Relaxed point defects in HgSe31Mg30Zn (Pm)

Each is one defect in a periodic cell, named by the atoms that it adds and removes. Nearby atoms may have rearranged, and its site needn't be the most stable one. Unless it was free, the lattice is the bulk crystal's, which may come from another functional.

One interstitial Hg atom (Hg2Mg30Se31Zn, charge +3, atomic moments summing to 0.6 μB), loosely relaxed in r2SCAN+rVV10:
64
Lattice="-0.0052 0 10.8782 10.9105 0 -0.0052 0 10.9115 0" pbc="T T T"
Se 2.666 2.688 0.031
Se 0.054 5.48 0.023
Se 5.514 5.466 -0.001
Se 8.345 2.632 0.081
Hg 0.237 0 0.395
Se 2.681 0.135 2.61
Se 0.045 8.456 2.622
Mg 5.253 0.103 2.72
Mg 3.097 2.759 2.699
Se 5.583 2.798 2.695
Hg 0.429 3.275 2.719
Se 8.329 5.442 2.694
Se 2.798 5.54 2.672
Mg 5.527 5.552 2.716
Mg 0.115 5.984 2.715
Mg 8.317 8.04 2.706
Mg 2.752 8.33 2.688
Se 5.52 8.269 2.682
Se 7.894 10.565 2.698
Se 9.898 0.92 2.835
Mg 8.117 2.85 2.78
Mg 2.689 0.037 5.356
Se 5.413 0.06 5.446
Se 10.889 0.08 5.446
Se 8.215 2.72 5.443
Se 2.705 2.773 5.367
Se 0.036 5.476 5.372
Mg 2.775 5.517 5.426
Se 5.497 5.49 5.411
Se 2.74 8.241 5.397
Mg 5.483 8.228 5.429
Se 8.23 8.184 5.443
Mg 0.03 8.284 5.381
Mg 5.479 2.779 5.473
Mg 8.209 5.469 5.465
Mg 8.118 10.88 5.532
Mg 10.905 2.759 5.639
Mg 0.009 0.021 8.144
Mg 5.434 0.037 8.126
Mg 2.769 2.773 8.139
Mg 0.046 5.537 8.106
Mg 5.49 5.513 8.131
Mg 2.765 8.229 8.115
Se 5.48 8.23 8.15
Mg 8.211 8.171 8.132
Se 8.233 0.03 8.209
Se 2.684 0.062 8.198
Se 0.028 2.747 8.175
Mg 8.186 2.742 8.16
Se 5.473 2.768 8.178
Se 8.242 5.437 8.169
Se 2.746 5.483 8.153
Se 0.038 8.251 8.15
Mg 0.034 2.946 10.662
Se 5.436 0.068 10.842
Mg 5.501 2.774 10.846
Mg 2.797 5.5 10.839
Mg 8.209 5.467 10.843
Mg 0.038 8.045 10.807
Mg 5.49 8.202 10.843
Se 8.258 8.203 10.827
Se 2.737 8.293 10.847
Zn 2.985 10.91 10.762
Mg 8.021 10.853 10.823

One interstitial Hg atom (Hg2Mg30Se31Zn, charge -1, atomic moments summing to 0.5 μB), loosely relaxed in r2SCAN+rVV10:
64
Lattice="-0.0052 0 10.8782 10.9105 0 -0.0052 0 10.9115 0" pbc="T T T"
Mg 8.28 0.027 0.043
Mg 8.2 5.484 -0.004
Mg 5.473 8.208 0.001
Se 8.248 8.256 0.013
Zn 3.016 0.003 0.126
Mg 0.017 8.091 0.118
Hg 10.709 10.727 2.086
Se 10.899 2.828 2.646
Se 2.832 0.002 2.73
Mg 5.377 0.007 2.727
Se 7.904 0.011 2.747
Mg 2.702 2.71 2.678
Mg 8.176 2.708 2.712
Se 5.445 2.773 2.678
Mg 0.005 5.379 2.735
Se 2.762 5.451 2.699
Mg 5.447 5.46 2.701
Se 8.148 5.452 2.691
Mg 2.698 8.19 2.714
Se 5.444 8.154 2.693
Mg 8.186 8.202 2.744
Se -0.002 7.91 2.785
Se 10.883 0.012 5.244
Mg 2.739 0.017 5.359
Se 5.495 0.019 5.446
Mg 8.191 0.021 5.384
Mg 0.017 2.731 5.35
Mg 5.456 2.739 5.401
Se 2.74 2.772 5.394
Se 8.188 2.76 5.425
Mg 2.735 5.471 5.406
Se 5.477 5.476 5.429
Mg 8.198 5.476 5.416
Mg 0.019 8.203 5.417
Se 2.747 8.17 5.425
Mg 5.463 8.212 5.422
Se 8.19 8.191 5.448
Se -0.001 5.453 5.472
Mg 10.9 0.069 7.76
Se 2.789 0.024 7.95
Mg 5.449 0.03 8.095
Se 8.191 0.029 8.144
Mg 2.733 2.718 8.126
Mg 8.193 2.75 8.13
Se 0.005 2.786 8.092
Se 5.47 2.77 8.139
Mg 0.02 5.497 8.111
Se 2.743 5.485 8.129
Mg 5.46 5.485 8.127
Mg 2.737 8.246 8.143
Se 8.192 5.488 8.158
Se 0.005 8.248 8.175
Se 5.477 8.198 8.165
Mg 8.198 8.222 8.157
Hg 0.488 0.109 10.334
Se 5.476 0.024 10.792
Se 2.736 2.822 10.842
Mg 0.024 2.921 10.831
Se 5.507 5.49 10.839
Se 10.898 5.492 10.796
Se 8.238 2.707 10.853
Mg 5.46 2.761 10.851
Mg 2.769 5.485 10.858
Se 2.706 8.167 10.862

One interstitial Zn atom (HgMg30Se31Zn2, charge -2), loosely relaxed in r2SCAN+rVV10:
64
Lattice="-0.0052 0 10.8782 10.9105 0 -0.0052 0 10.9115 0" pbc="T T T"
Mg 8.256 0.075 0.052
Hg 0.157 0.175 0.062
Mg 0.038 8.283 0.067
Mg 2.714 2.752 2.588
Mg 8.201 2.767 2.627
Mg 2.728 8.246 2.642
Se 2.704 0.039 2.739
Se 8.119 0.037 2.743
Mg 5.409 0.062 2.668
Se 10.907 2.719 2.692
Se 5.461 2.792 2.691
Mg 0.026 5.442 2.656
Se 2.754 5.503 2.697
Mg 5.468 5.504 2.667
Se 8.196 5.501 2.694
Se -0.001 8.153 2.749
Se 5.464 8.235 2.699
Mg 8.188 8.223 2.685
Mg 10.819 10.851 2.76
Mg 2.777 0.073 5.332
Mg 0.03 2.816 5.293
Se 2.771 2.819 5.346
Se 10.885 0.024 5.374
Se 5.523 0.054 5.403
Mg 8.19 0.072 5.436
Mg 5.468 2.794 5.371
Se 8.18 2.796 5.378
Mg 2.75 5.511 5.379
Se 5.495 5.541 5.398
Mg 8.213 5.512 5.398
Se 0.01 5.56 5.396
Mg 0.03 8.234 5.437
Se 2.752 8.218 5.397
Se 8.204 8.247 5.42
Mg 5.469 8.259 5.404
Se 2.804 0.079 7.912
Se 0.02 2.878 7.877
Mg 0.127 0.21 8.05
Mg 5.483 0.099 8.123
Mg 2.739 2.798 8.105
Se 5.485 2.813 8.06
Mg 8.221 2.807 8.12
Se 2.76 5.539 8.063
Mg 5.479 5.537 8.123
Se 8.217 5.546 8.104
Mg 0.043 5.555 8.12
Mg 2.749 8.286 8.14
Se 5.489 8.269 8.11
Se 8.265 0.082 8.175
Se 0.023 8.326 8.184
Mg 8.211 8.27 8.153
Zn 0.047 2.719 10.575
Zn 2.694 0.108 10.669
Se 5.41 0.03 10.823
Mg 5.449 2.819 10.816
Se 8.035 2.793 10.815
Se 2.875 2.918 10.797
Se 10.89 5.447 10.814
Mg 2.781 5.495 10.825
Mg 8.213 5.49 10.842
Se 5.541 5.583 10.83
Se 2.748 8.076 10.83
Mg 5.444 8.258 10.847
Se 8.188 8.231 10.862

One interstitial Zn atom (HgMg30Se31Zn2, charge -4), relaxed in r2SCAN+rVV10:
64
Lattice="-0.0052 0 10.8782 10.9105 0 -0.0052 0 10.9115 0" pbc="T T T"
Zn 2.759 0.006 0.075
Hg 10.866 0.034 2.149
Mg 5.42 0.014 2.695
Se 7.95 0.008 2.707
Mg 2.679 2.693 2.664
Mg 8.21 2.707 2.667
Se 5.46 2.788 2.706
Se 10.898 3.01 2.703
Mg 0.024 5.514 2.708
Se 2.786 5.471 2.733
Mg 5.46 5.475 2.683
Se 8.145 5.476 2.697
Mg 2.691 8.246 2.653
Se 5.448 8.154 2.707
Mg 8.196 8.233 2.668
Se 10.904 8.021 2.76
Se 2.901 0.015 2.874
Mg 0.011 2.747 5.342
Mg 2.72 0.012 5.422
Mg 8.206 0.013 5.368
Se 10.858 0.045 5.434
Mg 5.448 2.721 5.398
Se 2.749 2.777 5.406
Se 8.161 2.761 5.403
Mg 2.729 5.465 5.409
Se 5.484 5.467 5.428
Mg 8.214 5.471 5.398
Mg 0.012 8.227 5.373
Se 2.753 8.157 5.415
Mg 5.448 8.217 5.4
Se 8.163 8.183 5.405
Se 5.524 0.014 5.48
Se 0 5.471 5.459
Se 2.735 0.012 7.983
Se 10.889 2.85 8
Se 10.881 8.18 8
Se 8.105 0.019 8.131
Mg 10.849 0.089 8.093
Mg 8.182 2.731 8.131
Se 5.446 2.76 8.112
Mg 0.007 5.51 8.113
Se 2.748 5.469 8.095
Mg 5.444 5.472 8.143
Se 8.162 5.47 8.115
Se 5.45 8.179 8.109
Mg 8.18 8.215 8.136
Mg 5.401 0.016 8.161
Mg 2.678 2.694 8.165
Mg 2.685 8.235 8.167
Zn 0.442 0.015 10.594
Mg 0.077 2.626 10.794
Se 8.144 2.678 10.835
Se 2.826 2.893 10.849
Se 5.569 5.451 10.84
Se 10.884 5.482 10.782
Se 2.812 7.972 10.839
Se 8.117 8.18 10.842
Mg 0.051 8.331 10.849
Se 5.318 10.904 10.826
Mg 8.773 10.861 10.812
Mg 5.468 2.702 10.856
Mg 2.791 5.436 10.865
Mg 8.231 5.449 10.854
Mg 5.449 8.2 10.854

One interstitial Zn atom (HgMg30Se31Zn2, charge +1, atomic moments summing to 0.5 μB), relaxed in r2SCAN+rVV10:
64
Lattice="-0.0052 0 10.8782 10.9105 0 -0.0052 0 10.9115 0" pbc="T T T"
Se 5.427 0.016 -0.001
Se 2.732 2.749 0
Se 8.247 2.684 0.02
Mg 5.468 2.758 0.014
Se 0.003 5.462 0.014
Mg 2.767 5.481 0.008
Se 5.481 5.472 0.01
Mg 8.177 5.461 0.026
Mg 10.9 8.003 0.038
Se 2.693 8.238 0.006
Mg 5.456 8.186 0.022
Se 8.224 8.231 0.026
Mg 8.091 10.91 0.069
Hg 0.261 0.008 0.272
Se 2.665 0.01 2.659
Mg 5.423 0.007 2.74
Se 0.002 2.698 2.693
Mg 2.733 2.73 2.719
Se 5.46 2.735 2.723
Mg 8.187 2.727 2.745
Se 2.724 5.465 2.722
Mg 5.454 5.463 2.743
Se 8.19 5.457 2.729
Mg 2.721 8.199 2.729
Se 5.449 8.192 2.725
Se 10.903 8.182 2.731
Se 8.15 -0.001 2.754
Mg 0.001 5.451 2.769
Mg 8.179 8.187 2.751
Zn 10.807 10.89 2.931
Mg 2.737 0.011 5.41
Se 5.454 0.009 5.445
Mg 0.014 2.738 5.444
Se 2.725 2.736 5.438
Mg 5.46 2.741 5.448
Mg 2.74 5.465 5.443
Se 2.723 8.195 5.448
Se 10.9 10.91 5.415
Mg 8.162 0.004 5.465
Se 8.203 2.726 5.46
Se 0.003 5.454 5.475
Se 5.465 5.464 5.458
Mg 8.182 5.461 5.457
Mg 0.005 8.17 5.46
Mg 5.455 8.188 5.452
Se 8.195 8.195 5.467
Mg 0.067 0.019 8.097
Se 2.757 0.018 8.137
Mg 5.476 0.012 8.144
Se 8.254 0.008 8.24
Se 0.02 2.698 8.208
Mg 2.753 2.741 8.16
Se 5.477 2.732 8.178
Mg 8.197 2.737 8.173
Mg 0.019 5.463 8.164
Se 2.729 5.471 8.172
Mg 5.466 5.466 8.165
Se 8.208 5.464 8.191
Se 0.013 8.241 8.232
Mg 2.746 8.203 8.167
Se 5.47 8.201 8.186
Mg 8.191 8.191 8.178
Zn 2.932 0.053 10.778
Mg 0.029 2.921 10.875

One interstitial Zn atom (HgMg30Se31Zn2, charge -1, atomic moments summing to 0.6 μB), loosely relaxed in r2SCAN+rVV10:
64
Lattice="-0.0052 0 10.8782 10.9105 0 -0.0052 0 10.9115 0" pbc="T T T"
Mg 8.19 0.019 0.047
Hg 0.136 0.192 0.06
Mg 10.887 8.258 0.057
Mg 2.728 2.769 2.598
Mg 8.208 2.761 2.643
Se 2.675 0.048 2.676
Se 8.119 0.028 2.732
Mg 5.403 0.052 2.673
Se 0.009 2.7 2.666
Se 5.473 2.782 2.679
Mg 0.016 5.434 2.664
Se 2.745 5.512 2.681
Mg 5.462 5.498 2.665
Se 8.193 5.491 2.685
Se 10.898 8.15 2.738
Mg 2.718 8.246 2.653
Se 5.45 8.232 2.69
Mg 8.171 8.211 2.695
Mg 10.809 10.833 2.781
Mg 2.757 0.08 5.335
Mg 0.035 2.802 5.305
Se 2.768 2.809 5.347
Se 10.893 0.024 5.372
Se 5.49 0.051 5.399
Mg 8.176 0.058 5.43
Mg 5.477 2.79 5.37
Se 8.194 2.78 5.385
Se 0.012 5.536 5.393
Mg 2.747 5.521 5.375
Se 5.486 5.53 5.395
Mg 8.207 5.504 5.397
Mg 0.018 8.219 5.438
Se 2.741 8.242 5.395
Mg 5.463 8.248 5.402
Se 8.199 8.241 5.42
Se 0.036 2.858 7.932
Se 2.783 0.09 7.991
Mg 0.1 0.178 8.014
Mg 5.486 0.089 8.109
Mg 2.762 2.816 8.089
Se 5.499 2.802 8.07
Mg 8.233 2.802 8.121
Mg 0.036 5.547 8.108
Mg 5.481 5.532 8.116
Se 8.214 5.532 8.109
Se 2.754 5.551 8.076
Mg 2.747 8.285 8.133
Se 5.481 8.269 8.114
Mg 8.206 8.255 8.145
Se 8.265 0.068 8.18
Se 0.018 8.321 8.185
Zn 0.176 2.791 10.607
Zn 2.774 0.228 10.68
Se 5.399 0.046 10.821
Mg 5.518 2.825 10.814
Se 8.148 2.756 10.821
Se 2.909 2.934 10.792
Se 0.004 5.445 10.819
Mg 8.21 5.478 10.84
Mg 2.774 5.559 10.819
Se 5.522 5.568 10.826
Se 2.709 8.206 10.83
Mg 5.429 8.251 10.846
Se 8.163 8.215 10.861

One interstitial Zn atom (HgMg30Se31Zn2, charge -3, atomic moments summing to 0.4 μB), loosely relaxed in r2SCAN+rVV10:
64
Lattice="-0.0052 0 10.8782 10.9105 0 -0.0052 0 10.9115 0" pbc="T T T"
Zn 2.819 0.032 0.069
Hg 10.857 10.899 2.119
Mg 5.418 0.016 2.706
Se 7.95 0.011 2.705
Mg 2.693 2.696 2.673
Mg 8.197 2.708 2.682
Se 5.46 2.79 2.697
Se 10.899 2.945 2.689
Mg 0.02 5.468 2.71
Se 2.776 5.47 2.728
Mg 5.454 5.475 2.69
Se 8.148 5.472 2.689
Se 10.906 7.991 2.733
Mg 2.696 8.245 2.669
Se 5.451 8.157 2.698
Mg 8.194 8.229 2.687
Se 2.897 0.018 2.865
Mg 2.724 0.014 5.412
Mg 8.204 0.014 5.368
Se 10.859 0.025 5.401
Mg 0.013 2.727 5.355
Mg 5.448 2.724 5.4
Se 2.744 2.783 5.413
Se 8.17 2.762 5.411
Mg 2.729 5.469 5.407
Se 5.482 5.471 5.43
Mg 8.204 5.471 5.398
Se 10.904 5.459 5.447
Mg 0.013 8.219 5.374
Se 2.746 8.158 5.42
Mg 5.45 8.216 5.403
Se 8.172 8.182 5.41
Se 5.527 0.013 5.476
Se 2.736 0.012 7.973
Mg 10.846 0.041 8.034
Se 10.884 8.166 8.046
Se 8.116 0.019 8.133
Mg 8.175 2.733 8.13
Se 5.443 2.766 8.124
Se 10.889 2.8 8.05
Mg 0.004 5.483 8.108
Se 2.738 5.469 8.099
Mg 5.441 5.476 8.137
Se 8.165 5.473 8.124
Se 5.452 8.183 8.125
Mg 8.177 8.216 8.132
Mg 5.405 0.019 8.151
Mg 2.694 2.701 8.157
Mg 2.695 8.238 8.158
Zn 0.498 0.027 10.555
Se 5.352 0.006 10.824
Mg 8.709 0.003 10.819
Mg 0.048 2.73 10.815
Se 8.174 2.701 10.84
Se 5.55 5.475 10.838
Se 10.88 5.476 10.79
Se 2.77 8.024 10.844
Mg 0.041 8.22 10.848
Se 8.184 8.225 10.85
Mg 5.457 2.715 10.857
Se 2.786 2.901 10.854
Mg 2.78 5.465 10.865
Mg 8.216 5.467 10.855
Mg 5.455 8.218 10.859

One interstitial Se atom (HgMg30Se32Zn, charge +2), loosely relaxed in r2SCAN+rVV10:
64
Lattice="-0.0052 0 10.8782 10.9105 0 -0.0052 0 10.9115 0" pbc="T T T"
Mg 7.983 0.032 0
Se 2.447 2.504 0.006
Se 8.191 2.72 0.003
Se 8.23 8.297 0.008
Zn 3.079 10.503 0.424
Hg 0.005 0.134 2.556
Se 2.713 5.446 2.641
Se 8.169 0.058 2.657
Se 5.419 2.772 2.653
Mg 8.153 2.819 2.743
Se 10.882 2.896 2.717
Mg 5.454 5.505 2.719
Se 8.172 5.532 2.685
Mg 10.896 5.554 2.734
Se 5.455 8.232 2.667
Mg 8.176 8.228 2.736
Se 0.032 8.265 2.657
Se 2.839 0.025 2.826
Mg 5.496 0.063 2.761
Mg 2.693 2.747 2.785
Mg 2.756 8.158 2.773
Se 0.01 0.087 5.429
Se 5.567 0.053 5.426
Se 2.728 2.798 5.407
Mg 5.447 2.785 5.427
Se 8.166 2.797 5.426
Mg 10.892 2.831 5.423
Mg 2.734 5.485 5.446
Se 5.456 5.511 5.417
Mg 8.183 5.525 5.435
Se 0.007 5.591 5.436
Se 2.745 8.179 5.433
Mg 5.48 8.236 5.427
Mg 0.019 8.31 5.441
Se 8.213 8.253 5.432
Mg 2.783 0.02 5.472
Mg 8.25 0.065 5.451
Se 2.838 0.055 8.024
Mg 0.142 0.171 8.02
Mg 5.493 0.066 8.099
Mg 2.733 2.743 8.061
Mg 8.188 2.809 8.123
Se 0.004 2.866 8.129
Mg 5.466 5.519 8.123
Mg 0.012 5.577 8.117
Mg 2.764 8.278 8.125
Mg 8.211 8.27 8.142
Se 5.446 2.794 8.176
Se 2.727 5.478 8.204
Se 8.196 5.54 8.176
Se 5.488 8.237 8.172
Se 0.04 8.367 8.247
Se 8.285 0.091 8.252
Se 0.874 0.588 10.726
Se 5.383 0.066 10.837
Mg 5.556 2.748 10.846
Mg 5.49 8.162 10.85
Mg 10.713 3.037 10.864
Se 5.393 5.425 10.865
Mg 8.132 5.52 10.866
Se 10.888 5.543 10.855
Mg 2.685 5.581 10.856
Mg 10.894 8.078 10.871
Se 2.701 8.191 10.861

One interstitial Se atom (HgMg30Se32Zn, charge +4), loosely relaxed in r2SCAN+rVV10:
64
Lattice="-0.0052 0 10.8782 10.9105 0 -0.0052 0 10.9115 0" pbc="T T T"
Se 5.44 0.087 -0.001
Se 2.614 2.695 0.034
Se 5.388 5.511 -0.001
Se 10.842 5.513 0.006
Se 2.608 8.342 0.011
Se 8.158 8.288 0.031
Se 8.173 2.739 0.056
Se 2.611 0.1 2.602
Mg 5.364 0.028 2.726
Se 8.187 0.142 2.664
Se 10.765 2.732 2.669
Mg 2.628 2.806 2.724
Se 5.475 2.789 2.696
Se 8.098 2.809 2.718
Se 8.118 5.427 2.704
Se 2.65 5.488 2.692
Mg 5.347 5.568 2.72
Mg 10.878 5.556 2.737
Mg 2.658 8.245 2.722
Se 5.411 8.264 2.695
Mg 8.087 8.271 2.726
Se 10.793 8.302 2.671
Mg 10.863 0.036 2.913
Se 8.128 2.784 5.331
Mg 2.681 0.052 5.438
Se 5.386 0.081 5.414
Se 10.85 0.078 5.405
Se 2.652 2.768 5.399
Mg 2.668 5.534 5.444
Se 5.391 5.514 5.42
Se 10.834 5.514 5.422
Mg 5.368 8.241 5.442
Mg 10.847 8.23 5.448
Se 2.641 8.272 5.42
Se 8.122 8.262 5.398
Mg 8.096 0.027 5.46
Mg 5.345 2.809 5.472
Mg 10.879 2.816 5.462
Mg 8.102 5.562 5.468
Mg 10.824 0.06 7.93
Mg 5.374 0.06 8.127
Mg 5.363 5.537 8.137
Mg 10.845 5.535 8.128
Mg 2.648 8.245 8.147
Mg 8.088 8.246 8.144
Se 8.152 0.106 8.186
Mg 2.651 2.805 8.155
Se 5.405 2.782 8.158
Mg 8.084 2.814 8.172
Se 10.786 2.752 8.198
Se 2.637 5.51 8.168
Se 8.118 5.495 8.16
Se 5.38 8.269 8.165
Se 10.813 8.299 8.204
Se 2.599 0.085 8.276
Zn 3.03 0.019 10.837
Mg 8.016 0.031 10.836
Mg 5.352 2.817 10.829
Mg 10.86 2.999 10.842
Mg 8.087 5.555 10.832
Hg 0.225 0.039 10.86
Mg 2.679 5.518 10.857
Mg 10.825 8.03 10.861
Mg 5.377 8.229 10.859

One interstitial Se atom (HgMg30Se32Zn, charge -2), loosely relaxed in r2SCAN+rVV10:
64
Lattice="-0.0052 0 10.8782 10.9105 0 -0.0052 0 10.9115 0" pbc="T T T"
Se 2.867 0.013 2.608
Mg 5.384 0.015 2.606
Se 7.906 0.026 2.629
Hg 10.871 0.028 2.604
Mg 2.638 2.714 2.624
Mg 8.14 2.736 2.626
Se 5.395 2.794 2.629
Se 10.84 2.963 2.636
Se 2.713 5.472 2.635
Mg 5.393 5.474 2.625
Se 8.073 5.48 2.628
Mg 10.85 5.474 2.629
Se 10.855 7.983 2.623
Mg 2.647 8.226 2.615
Se 5.397 8.152 2.624
Mg 8.146 8.224 2.619
Mg 2.637 0.02 5.328
Mg 8.143 0.025 5.326
Mg 5.392 2.743 5.338
Mg 10.85 2.729 5.323
Mg 2.657 5.474 5.34
Mg 8.131 5.48 5.336
Se 2.67 8.198 5.35
Mg 5.391 8.212 5.333
Se 8.12 8.208 5.345
Mg 10.854 8.228 5.317
Se 5.385 0.021 5.38
Se 2.67 2.752 5.353
Se 8.111 2.756 5.352
Se 5.396 5.478 5.363
Se 10.846 5.478 5.393
Se 10.845 0.025 5.53
Mg 10.869 0.02 8.043
Se 2.719 0.018 8.107
Mg 5.392 0.019 8.062
Se 8.081 0.02 8.081
Mg 2.655 2.733 8.078
Mg 8.132 2.742 8.069
Se 5.393 2.765 8.066
Se 10.845 2.796 8.065
Se 2.684 5.474 8.063
Mg 5.392 5.475 8.064
Se 8.102 5.477 8.063
Mg 10.85 5.475 8.064
Mg 2.658 8.215 8.072
Se 5.398 8.184 8.061
Mg 8.134 8.213 8.063
Se 10.849 8.151 8.062
Se 10.876 0.015 10.551
Se 5.348 0.017 10.731
Se 10.837 5.474 10.738
Zn 2.617 0 10.824
Mg 8.122 0.02 10.806
Se 2.662 2.746 10.788
Mg 5.377 2.733 10.796
Se 8.109 2.747 10.78
Mg 10.851 2.723 10.808
Mg 2.654 5.469 10.796
Se 5.396 5.474 10.765
Mg 8.124 5.475 10.794
Se 2.669 8.186 10.777
Mg 5.378 8.213 10.79
Se 8.111 8.203 10.777
Mg 10.854 8.22 10.795

One interstitial Se atom (HgMg30Se32Zn, charge -4), loosely relaxed in r2SCAN+rVV10:
64
Lattice="-0.0052 0 10.8782 10.9105 0 -0.0052 0 10.9115 0" pbc="T T T"
Se 5.629 0.008 0.002
Se 10.875 5.468 0.043
Se 2.725 8.074 0.043
Zn 3.045 0.075 0.144
Mg 5.436 2.734 0.09
Se 8.173 2.768 0.073
Se 2.731 2.896 0.067
Mg 2.702 5.488 0.071
Se 5.504 5.482 0.064
Mg 8.215 5.471 0.092
Mg 5.436 8.217 0.081
Se 8.193 8.173 0.07
Mg 8.344 0.012 0.197
Mg 10.906 2.576 0.266
Mg 10.9 8.361 0.255
Se 10.619 0.022 1.333
Mg 2.66 8.239 2.749
Se 2.835 0.018 2.81
Mg 5.36 0.012 2.811
Se 7.848 0.012 2.848
Mg 2.649 2.698 2.765
Mg 8.202 2.669 2.804
Se 5.439 2.795 2.797
Se 2.762 5.464 2.817
Mg 5.432 5.468 2.79
Se 8.119 5.471 2.809
Mg 10.906 5.466 2.8
Se 5.435 8.143 2.787
Mg 8.211 8.271 2.798
Se 10.876 2.946 2.877
Se 10.89 7.987 2.874
Se 10.871 0.01 5.208
Mg 2.734 0.008 5.346
Mg 8.197 0.011 5.399
Se 5.577 0.006 5.522
Mg 0.021 2.727 5.493
Mg 5.452 2.712 5.511
Se 2.749 2.785 5.488
Se 8.177 2.757 5.544
Mg 2.72 5.464 5.492
Se 5.479 5.463 5.522
Mg 8.204 5.464 5.505
Se 2.758 8.143 5.478
Mg 0.025 8.177 5.48
Mg 5.461 8.214 5.504
Se 8.18 8.172 5.531
Se 10.899 5.448 5.56
Mg 10.661 10.873 7.635
Se 2.983 -0.001 7.831
Mg 5.492 0.001 8.182
Se 8.128 0.008 8.235
Mg 2.709 2.633 8.245
Se 5.47 2.77 8.238
Se 10.899 2.796 8.21
Mg 0.008 5.442 8.238
Se 2.751 5.457 8.187
Mg 5.44 5.459 8.236
Se 8.153 5.457 8.226
Se 5.479 8.148 8.23
Se 10.893 8.077 8.165
Mg 2.706 8.276 8.224
Mg 8.196 2.741 8.255
Mg 8.198 8.175 8.25
Hg 0.761 10.891 9.898

One interstitial Se atom (HgMg30Se32Zn, charge +3, atomic moments summing to 0.7 μB), loosely relaxed in r2SCAN+rVV10:
64
Lattice="-0.0052 0 10.8782 10.9105 0 -0.0052 0 10.9115 0" pbc="T T T"
Se 2.606 2.694 0.022
Se 10.848 5.512 0.002
Mg 8.087 5.562 -0.003
Se 8.168 2.727 0.082
Se 2.604 0.115 2.623
Mg 5.41 0.031 2.725
Se 10.74 2.715 2.662
Mg 2.671 2.803 2.719
Se 5.476 2.795 2.691
Se 8.117 2.79 2.706
Se 2.644 5.471 2.695
Mg 5.391 5.573 2.723
Mg 10.831 5.564 2.739
Se 8.119 5.682 2.7
Mg 2.663 8.243 2.719
Mg 8.097 8.24 2.718
Se 5.345 8.267 2.695
Se 10.877 8.296 2.669
Se 8.179 10.802 2.662
Mg 10.824 0.013 2.916
Se 8.132 2.79 5.338
Mg 8.098 0.03 5.415
Mg 2.682 0.055 5.445
Se 5.381 0.088 5.422
Se 10.856 0.082 5.415
Se 2.649 2.773 5.405
Mg 2.666 5.536 5.44
Se 5.381 5.524 5.43
Se 10.841 5.512 5.429
Mg 8.1 5.569 5.423
Mg 10.839 8.231 5.438
Se 2.641 8.272 5.432
Mg 5.379 8.25 5.433
Mg 5.361 2.818 5.452
Mg 10.866 2.816 5.452
Se 8.124 8.267 5.464
Mg 10.823 0.055 7.939
Mg 5.382 0.064 8.128
Mg 8.088 2.809 8.134
Mg 5.37 5.541 8.139
Mg 10.834 5.533 8.131
Mg 2.653 8.247 8.146
Mg 8.093 8.243 8.139
Se 8.153 0.12 8.188
Se 10.798 2.75 8.199
Mg 2.653 2.803 8.151
Se 5.398 2.787 8.156
Se 2.634 5.509 8.172
Se 8.117 5.477 8.164
Se 5.371 8.272 8.165
Se 10.831 8.296 8.2
Se 2.603 0.088 8.275
Mg 5.359 2.82 10.839
Mg 10.848 3 10.844
Se 8.153 8.282 10.826
Hg 0.211 0.045 10.871
Zn 3.009 0.029 10.875
Mg 8.006 0.012 10.867
Se 5.419 0.093 10.87
Mg 2.675 5.523 10.868
Se 5.373 5.514 10.87
Mg 10.818 8.031 10.867
Mg 5.386 8.236 10.867
Se 2.604 8.348 10.873

One interstitial Se atom (HgMg30Se32Zn, charge -1, atomic moments summing to 0.6 μB), relaxed in r2SCAN+rVV10:
64
Lattice="-0.0052 0 10.8782 10.9105 0 -0.0052 0 10.9115 0" pbc="T T T"
Se 2.805 0.019 2.594
Mg 5.378 0.019 2.614
Se 7.96 0.019 2.628
Hg 10.849 0.017 2.604
Mg 2.659 2.734 2.619
Mg 8.129 2.746 2.625
Se 5.397 2.778 2.627
Se 10.848 2.899 2.627
Se 2.697 5.475 2.628
Mg 5.394 5.476 2.627
Se 8.092 5.476 2.626
Mg 10.85 5.47 2.628
Se 10.849 8.043 2.63
Mg 2.661 8.215 2.617
Se 5.396 8.172 2.627
Mg 8.128 8.207 2.625
Mg 2.648 0.021 5.337
Mg 8.125 0.021 5.342
Se 2.668 2.745 5.346
Mg 5.391 2.745 5.341
Se 8.118 2.748 5.347
Mg 10.85 2.739 5.335
Mg 2.659 5.475 5.342
Mg 8.123 5.477 5.341
Se 2.667 8.207 5.346
Mg 5.39 8.208 5.34
Se 8.119 8.205 5.346
Mg 10.849 8.211 5.338
Se 5.383 0.02 5.367
Se 5.392 5.476 5.357
Se 10.847 5.475 5.374
Se 10.842 0.019 5.479
Se 2.699 0.019 8.107
Mg 5.39 0.021 8.064
Se 8.094 0.02 8.078
Mg 10.86 0.021 8.052
Mg 2.661 2.737 8.072
Mg 8.127 2.744 8.066
Se 5.394 2.759 8.064
Se 10.847 2.78 8.063
Se 2.676 5.475 8.064
Mg 5.392 5.476 8.064
Se 8.11 5.476 8.066
Mg 10.85 5.477 8.062
Mg 2.66 8.213 8.071
Se 5.394 8.193 8.064
Mg 8.127 8.209 8.065
Se 10.847 8.173 8.065
Se 10.897 0.02 10.625
Se 5.353 0.019 10.749
Zn 2.649 0.005 10.796
Mg 8.11 0.021 10.79
Se 2.667 2.731 10.783
Mg 5.383 2.739 10.789
Se 8.117 2.742 10.783
Mg 10.855 2.741 10.787
Mg 2.661 5.471 10.789
Se 5.394 5.476 10.773
Mg 8.121 5.475 10.79
Se 10.843 5.475 10.754
Se 2.664 8.208 10.782
Mg 5.381 8.211 10.789
Se 8.117 8.21 10.783
Mg 10.854 8.205 10.787
